Relaxed structures: I4/mmm NbGa3(101) on C2/c Al2Ge2O7(100)

4 cells of NbGa3(101) on 1 of Al2Ge2O7(100), with [010] along [010]; the film is strained by +2.4% and +2.2% in the plane and −1.3% along its normal. The learned potential PET-MAD placed the film on the substrate, for up to three pairs of terminations. DFT then relaxed up to 6 Å on each side of the interface, with the rest of the substrate held and the rest of the film rigid, and the same atoms of each slab alone.

The interface (24 Al, 48 Ga, 24 Ge, 16 Nb and 84 O atoms), relaxed in r2SCAN+rVV10:
196
Lattice="7.7249 0 0 0 9.7034 0 0 0 48" pbc="T T F"
O 3.325 2.94 6.879
O 4.401 7.789 6.88
O 5.543 0.933 6.959
O 2.178 5.785 6.962
Ge 2.691 4.302 7.694
Ge 5.03 9.153 7.692
Al 4.298 1.856 7.771
Al 3.426 6.706 7.774
O 3.518 0.296 8.365
O 4.203 5.147 8.368
O 1.554 3.769 8.919
O 6.169 8.629 8.919
O 4.473 2.219 9.55
O 3.253 7.072 9.551
Al 3.287 0.669 10.123
Al 4.438 5.521 10.124
O 7.193 1.774 10.301
O 5.97 4.431 10.345
O 0.532 6.625 10.297
O 1.756 9.282 10.343
Ge 5.795 2.696 10.636
Ge 1.964 3.609 10.613
Ge 1.93 7.547 10.635
Ge 5.761 8.462 10.613
O 2.126 1.864 10.883
O 5.6 6.717 10.88
Al 0.595 0.73 11.122
O 3.29 4.601 11.051
Al 7.132 5.582 11.123
O 4.436 9.453 11.051
O 0.609 4.174 11.59
O 7.117 9.025 11.591
O 5.168 2.525 12.254
O 2.555 7.378 12.254
O 0.629 0.855 12.934
O 7.096 5.707 12.934
Al 0.591 4.33 13.412
Al 7.134 9.182 13.412
O 3.336 0.558 13.656
O 2.106 3.191 13.651
O 4.389 5.409 13.656
O 5.619 8.042 13.651
Ge 5.785 2.362 13.88
Ge 1.94 7.213 13.88
Ge 1.922 1.458 13.979
Ge 5.803 6.31 13.979
O 5.969 0.629 14.208
O 7.198 3.262 14.203
O 1.756 5.481 14.208
O 0.527 8.114 14.203
Al 3.271 4.342 14.447
Al 4.454 9.193 14.447
O 4.492 2.965 14.925
O 3.233 7.816 14.925
O 1.285 1.291 15.594
O 6.44 6.142 15.594
O 3.233 4.468 16.264
O 4.492 9.32 16.264
Al 4.454 3.091 16.742
Al 3.271 7.943 16.742
O 5.969 1.952 16.981
O 0.527 4.171 16.986
O 1.756 6.804 16.981
O 7.198 9.022 16.986
Ge 1.922 1.123 17.21
Ge 5.803 5.975 17.21
Ge 5.785 0.219 17.308
Ge 1.94 5.071 17.308
O 3.336 2.024 17.533
O 5.619 4.242 17.538
O 4.389 6.875 17.533
O 2.106 9.094 17.538
Al 7.134 3.103 17.776
Al 0.591 7.955 17.776
O 0.629 1.726 18.255
O 7.096 6.578 18.255
O 5.147 0.052 18.924
O 2.578 4.904 18.924
O 7.096 3.229 19.593
O 0.629 8.081 19.593
Al 0.591 1.853 20.072
Al 7.134 6.704 20.072
O 2.106 0.713 20.311
O 4.389 2.932 20.315
O 5.619 5.565 20.311
O 3.336 7.783 20.315
Ge 1.94 4.736 20.54
Ge 5.785 9.588 20.54
Ge 5.803 3.832 20.638
Ge 1.922 8.684 20.638
O 7.198 0.785 20.862
O 1.756 3.004 20.867
O 0.527 5.636 20.862
O 5.969 7.855 20.867
Al 3.271 1.864 21.106
Al 4.454 6.716 21.106
O 4.487 0.477 21.575
O 3.238 5.328 21.575
O 6.445 3.673 22.248
O 1.28 8.524 22.248
O 3.231 1.982 22.935
O 4.493 6.834 22.935
Al 4.452 0.595 23.386
Al 3.272 5.447 23.386
O 1.778 4.282 23.651
O 5.946 9.134 23.652
O 0.581 1.653 23.79
O 7.143 6.504 23.79
Ge 5.796 3.497 23.852
Ge 1.928 8.349 23.853
O 5.617 1.763 24.148
Ge 1.996 2.565 24.071
O 2.108 6.615 24.15
Ge 5.729 7.417 24.072
O 4.41 4.424 24.214
O 3.314 9.276 24.214
Al 7.089 0.602 24.452
Al 0.635 5.453 24.453
O 7.087 4.027 24.918
O 0.638 8.881 24.916
O 2.702 2.515 25.667
O 5.021 7.369 25.666
O 6.821 0.525 26.224
O 0.904 5.376 26.224
Al 7.317 4.298 26.665
Al 0.408 9.15 26.663
O 1.705 0.447 27.34
Ge 2.954 1.948 27.318
O 6.021 5.3 27.342
Ge 4.775 6.801 27.318
O 0.053 2.852 27.487
O 7.67 7.704 27.482
Ga 6.275 1.602 27.611
Ga 1.447 6.457 27.61
Ga 4.738 4.439 28.658
Ga 2.982 9.291 28.661
Nb 0.918 1.927 29.299
Nb 6.804 6.778 29.299
Nb 4.531 1.891 29.352
Nb 3.193 6.743 29.351
Ga 2.667 3.974 30.079
Ga 5.059 8.828 30.074
Ga 6.865 4.01 30.161
Ga 0.853 8.863 30.159
Ga 6.715 1.129 30.887
Ga 1.008 5.977 30.884
Ga 2.776 1.07 31.061
Ga 4.947 5.924 31.061
Ga 4.75 3.258 31.823
Ga 2.973 8.11 31.82
Ga 0.926 3.238 31.911
Ga 6.795 8.089 31.911
Nb 4.828 0.481 32.737
Nb 2.894 5.333 32.736
Nb 0.921 0.474 32.794
Nb 6.801 5.325 32.794
Ga 2.894 2.516 33.576
Ga 6.726 2.503 33.558
Ga 0.997 7.355 33.556
Ga 4.827 7.368 33.576
Ga 0.964 4.558 34.454
Ga 4.827 4.558 34.454
Ga 2.896 9.41 34.454
Ga 6.758 9.41 34.454
Ga 0.964 1.749 35.304
Ga 4.826 1.749 35.304
Ga 2.895 6.601 35.304
Ga 6.758 6.601 35.304
Nb 2.896 3.788 36.165
Nb 6.758 3.788 36.165
Nb 0.965 8.639 36.165
Nb 4.827 8.639 36.165
Ga 2.894 0.98 37.03
Ga 6.757 0.98 37.03
Ga 0.963 5.832 37.03
Ga 4.826 5.832 37.03
Ga 0.964 3.002 37.9
Ga 4.827 3.002 37.9
Ga 2.896 7.854 37.9
Ga 6.758 7.854 37.9
Ga 0.964 0.184 38.672
Ga 4.826 0.184 38.672
Ga 2.895 5.036 38.672
Ga 6.757 5.036 38.672
Nb 2.898 2.26 39.603
Nb 6.76 2.26 39.603
Nb 0.967 7.112 39.603
Nb 4.829 7.112 39.603
Ga 0.966 4.131 40.572
Ga 4.829 4.131 40.572
Ga 2.898 8.983 40.572
Ga 6.76 8.983 40.572
Ga 0.969 0.967 41.172
Ga 4.831 0.967 41.172
Ga 2.9 5.818 41.172
Ga 6.763 5.818 41.172

The strained slab of I4/mmm NbGa3(101) alone (48 Ga and 16 Nb atoms), relaxed in r2SCAN+rVV10:
64
Lattice="7.7249 0 0 0 9.7034 0 0 0 25.92" pbc="T T F"
Ga 2.881 0.18 6.647
Ga 6.745 0.181 6.645
Ga 0.949 4.796 6.747
Ga 4.815 4.795 6.747
Nb 0.951 1.918 7.596
Nb 4.813 1.918 7.596
Nb 2.882 6.727 7.564
Nb 6.745 6.726 7.564
Ga 0.95 8.674 7.689
Ga 4.814 8.673 7.684
Ga 2.882 3.892 8.143
Ga 6.745 3.892 8.149
Ga 2.882 1.036 9.176
Ga 6.744 1.035 9.176
Ga 0.951 6.014 9.207
Ga 4.813 6.015 9.207
Ga 2.883 8.156 9.936
Ga 6.745 8.156 9.937
Ga 0.952 3.316 10.014
Ga 4.813 3.316 10.014
Nb 0.951 0.565 10.959
Nb 4.813 0.565 10.959
Nb 2.882 5.381 10.951
Nb 6.745 5.381 10.951
Ga 2.882 2.589 11.709
Ga 6.745 2.589 11.709
Ga 0.951 7.457 11.692
Ga 4.813 7.458 11.692
Ga 0.951 4.62 12.624
Ga 4.814 4.62 12.624
Ga 2.882 9.472 12.624
Ga 6.745 9.472 12.624
Ga 0.951 1.811 13.474
Ga 4.813 1.811 13.474
Ga 2.882 6.663 13.474
Ga 6.745 6.663 13.474
Nb 2.883 3.849 14.335
Nb 6.745 3.849 14.335
Nb 0.951 8.701 14.335
Nb 4.814 8.701 14.335
Ga 2.881 1.042 15.2
Ga 6.744 1.042 15.2
Ga 0.95 5.893 15.2
Ga 4.812 5.893 15.2
Ga 0.951 3.064 16.07
Ga 4.814 3.064 16.07
Ga 2.882 7.916 16.07
Ga 6.745 7.916 16.07
Ga 0.951 0.246 16.842
Ga 4.813 0.246 16.842
Ga 2.882 5.098 16.842
Ga 6.744 5.098 16.842
Nb 2.885 2.322 17.773
Nb 6.747 2.322 17.773
Nb 0.954 7.173 17.773
Nb 4.816 7.173 17.773
Ga 0.953 4.193 18.742
Ga 4.816 4.193 18.742
Ga 2.885 9.045 18.742
Ga 6.747 9.045 18.742
Ga 0.956 1.028 19.342
Ga 4.818 1.028 19.342
Ga 2.887 5.88 19.342
Ga 6.749 5.88 19.342

The interface (24 Al, 48 Ga, 24 Ge, 16 Nb and 84 O atoms), relaxed in r2SCAN+rVV10:
196
Lattice="7.7249 0 0 0 9.7034 0 0 0 48" pbc="T T F"
O 3.325 2.94 6.882
O 4.401 7.789 6.884
O 5.543 0.933 6.963
O 2.178 5.785 6.966
Ge 2.691 4.302 7.698
Ge 5.03 9.153 7.696
Al 4.298 1.856 7.775
Al 3.426 6.706 7.778
O 3.518 0.296 8.369
O 4.203 5.147 8.372
O 1.554 3.769 8.923
O 6.169 8.629 8.923
O 4.473 2.219 9.554
O 3.253 7.072 9.555
Al 3.287 0.669 10.127
Al 4.438 5.521 10.128
O 7.193 1.774 10.305
O 5.97 4.431 10.349
O 0.532 6.625 10.301
O 1.756 9.282 10.347
Ge 5.795 2.696 10.639
Ge 1.964 3.609 10.617
Ge 1.93 7.547 10.639
Ge 5.761 8.462 10.617
O 2.126 1.864 10.887
O 5.6 6.717 10.884
Al 0.595 0.73 11.126
O 3.29 4.601 11.055
Al 7.132 5.582 11.127
O 4.436 9.453 11.055
O 0.609 4.174 11.594
O 7.117 9.025 11.595
O 5.168 2.525 12.258
O 2.555 7.378 12.258
O 0.629 0.855 12.938
O 7.096 5.707 12.938
Al 0.591 4.33 13.416
Al 7.134 9.182 13.416
O 3.336 0.558 13.66
O 2.106 3.191 13.655
O 4.389 5.409 13.66
O 5.619 8.042 13.655
Ge 5.785 2.362 13.884
Ge 1.94 7.213 13.884
Ge 1.922 1.458 13.983
Ge 5.803 6.31 13.983
O 5.969 0.629 14.212
O 7.198 3.262 14.207
O 1.756 5.481 14.212
O 0.527 8.114 14.207
Al 3.271 4.342 14.45
Al 4.454 9.193 14.45
O 4.492 2.965 14.929
O 3.233 7.816 14.929
O 1.285 1.291 15.598
O 6.44 6.142 15.598
O 3.233 4.468 16.268
O 4.492 9.32 16.268
Al 4.454 3.091 16.746
Al 3.271 7.943 16.746
O 5.969 1.952 16.985
O 0.527 4.171 16.99
O 1.756 6.804 16.985
O 7.198 9.022 16.99
Ge 1.922 1.123 17.214
Ge 5.803 5.975 17.214
Ge 5.785 0.219 17.312
Ge 1.94 5.071 17.312
O 3.336 2.024 17.537
O 5.619 4.242 17.541
O 4.389 6.875 17.537
O 2.106 9.094 17.541
Al 7.134 3.103 17.78
Al 0.591 7.955 17.78
O 0.629 1.726 18.258
O 7.096 6.578 18.258
O 5.147 0.052 18.928
O 2.578 4.904 18.928
O 7.096 3.229 19.597
O 0.629 8.081 19.597
Al 0.591 1.853 20.076
Al 7.134 6.704 20.076
O 2.106 0.713 20.314
O 4.389 2.932 20.319
O 5.619 5.565 20.314
O 3.336 7.783 20.319
Ge 1.94 4.736 20.544
Ge 5.785 9.588 20.544
Ge 5.803 3.832 20.642
Ge 1.922 8.684 20.642
O 7.198 0.785 20.866
O 1.756 3.004 20.871
O 0.527 5.636 20.866
O 5.969 7.855 20.871
Al 3.271 1.864 21.11
Al 4.454 6.716 21.11
O 4.487 0.482 21.58
O 3.238 5.334 21.58
O 6.426 3.705 22.267
O 1.3 8.557 22.267
O 3.152 1.917 22.926
O 4.575 6.768 22.926
Al 4.412 0.582 23.394
Al 3.315 5.433 23.393
O 1.795 4.274 23.63
O 5.932 9.126 23.631
O 0.403 1.732 23.739
O 7.324 6.584 23.739
Ge 5.821 3.506 23.887
Ge 1.907 8.357 23.886
Ge 1.891 2.535 24.003
Ge 5.835 7.387 24.003
O 5.551 1.778 24.169
O 4.389 4.364 24.245
O 2.176 6.63 24.168
O 3.339 9.215 24.245
Al 6.996 0.625 24.479
Al 0.731 5.477 24.478
O 7.108 4.14 24.936
O 0.62 8.991 24.935
O 2.48 2.204 25.613
O 5.248 7.057 25.614
O 6.539 0.409 26.244
O 1.189 5.261 26.242
Al 7.564 4.205 26.655
Al 0.166 9.058 26.655
Ge 1.91 1.983 27.29
O 0.232 2.666 27.314
Ge 5.821 6.835 27.291
O 7.499 7.517 27.312
O 1.343 0.211 27.617
Ga 5.295 0.983 27.62
O 6.387 5.063 27.617
Ga 2.435 5.835 27.619
Ga 4.802 3.731 28.173
Ga 2.93 8.582 28.17
Ga 6.935 2.275 29.22
Ga 0.793 7.125 29.221
Ga 2.95 2.177 29.411
Ga 4.782 7.028 29.412
Nb 4.728 0.143 30.074
Nb 1.023 0.156 30.073
Nb 3.003 4.995 30.074
Nb 6.708 5.007 30.074
Ga 1.005 3.055 30.774
Ga 6.726 7.907 30.775
Ga 4.88 2.951 30.887
Ga 2.85 7.803 30.884
Ga 6.768 0.831 31.71
Ga 0.964 5.683 31.711
Ga 2.873 0.852 31.799
Ga 4.858 5.704 31.8
Ga 2.911 3.656 32.587
Ga 6.793 3.655 32.578
Ga 0.938 8.507 32.578
Ga 4.82 8.508 32.588
Nb 0.953 1.629 33.453
Nb 4.834 1.617 33.456
Nb 2.898 6.469 33.456
Nb 6.779 6.481 33.453
Ga 0.969 4.401 34.315
Ga 4.831 4.401 34.315
Ga 2.9 9.253 34.315
Ga 6.763 9.253 34.315
Ga 2.901 2.36 35.164
Ga 6.763 2.36 35.164
Ga 0.969 7.212 35.164
Ga 4.832 7.212 35.164
Ga 0.969 0.318 36.013
Ga 4.831 0.318 36.013
Ga 2.9 5.17 36.013
Ga 6.763 5.17 36.013
Nb 0.969 3.112 36.822
Nb 4.832 3.112 36.822
Nb 2.901 7.964 36.822
Nb 6.763 7.964 36.822
Ga 2.899 1.059 37.782
Ga 6.761 1.059 37.782
Ga 0.968 5.911 37.782
Ga 4.83 5.911 37.782
Ga 2.903 3.776 38.539
Ga 6.766 3.776 38.539
Ga 0.972 8.628 38.539
Ga 4.835 8.628 38.539
Ga 0.972 1.654 39.812
Ga 4.835 1.654 39.812
Ga 2.903 6.506 39.812
Ga 6.766 6.506 39.812
Nb 0.971 4.538 40.19
Nb 4.833 4.538 40.19
Nb 2.902 9.39 40.19
Nb 6.764 9.39 40.19
Ga 2.901 2.815 41.11
Ga 6.764 2.815 41.11
Ga 0.97 7.667 41.11
Ga 4.832 7.667 41.11

The strained slab of I4/mmm NbGa3(101) alone (48 Ga and 16 Nb atoms), relaxed in r2SCAN+rVV10:
64
Lattice="7.7249 0 0 0 9.7034 0 0 0 25.92" pbc="T T F"
Ga 0.978 3.618 6.579
Ga 4.84 3.611 6.582
Ga 2.909 8.467 6.581
Ga 6.771 8.466 6.582
Ga 2.908 2.019 7.252
Ga 6.773 2.019 7.252
Ga 0.978 6.872 7.253
Ga 4.84 6.871 7.251
Nb 0.978 0.201 8.223
Nb 4.841 0.201 8.224
Nb 2.91 5.053 8.223
Nb 6.771 5.053 8.224
Ga 0.978 2.997 9.107
Ga 4.84 2.996 9.109
Ga 2.909 7.848 9.108
Ga 6.771 7.848 9.109
Ga 2.909 0.94 9.915
Ga 6.772 0.94 9.915
Ga 0.978 5.791 9.915
Ga 4.84 5.791 9.915
Ga 2.909 3.741 10.758
Ga 6.772 3.74 10.758
Ga 0.978 8.592 10.758
Ga 4.84 8.592 10.759
Nb 0.978 1.697 11.631
Nb 4.84 1.696 11.63
Nb 2.909 6.548 11.631
Nb 6.772 6.548 11.631
Ga 0.978 4.493 12.503
Ga 4.84 4.493 12.503
Ga 2.909 9.344 12.503
Ga 6.771 9.344 12.503
Ga 2.909 2.452 13.352
Ga 6.772 2.452 13.352
Ga 0.978 7.303 13.352
Ga 4.841 7.303 13.352
Ga 0.978 0.409 14.202
Ga 4.84 0.409 14.202
Ga 2.909 5.261 14.202
Ga 6.771 5.261 14.202
Nb 0.978 3.203 15.01
Nb 4.841 3.203 15.01
Nb 2.909 8.055 15.01
Nb 6.772 8.055 15.01
Ga 2.908 1.151 15.97
Ga 6.77 1.151 15.97
Ga 0.977 6.002 15.97
Ga 4.839 6.002 15.97
Ga 2.912 3.868 16.727
Ga 6.775 3.868 16.727
Ga 0.981 8.719 16.727
Ga 4.843 8.719 16.727
Ga 0.981 1.745 18.001
Ga 4.843 1.745 18.001
Ga 2.912 6.597 18.001
Ga 6.775 6.597 18.001
Nb 0.98 4.629 18.379
Nb 4.842 4.629 18.379
Nb 2.911 9.481 18.379
Nb 6.773 9.481 18.379
Ga 2.91 2.906 19.298
Ga 6.773 2.906 19.298
Ga 0.979 7.758 19.298
Ga 4.841 7.758 19.298
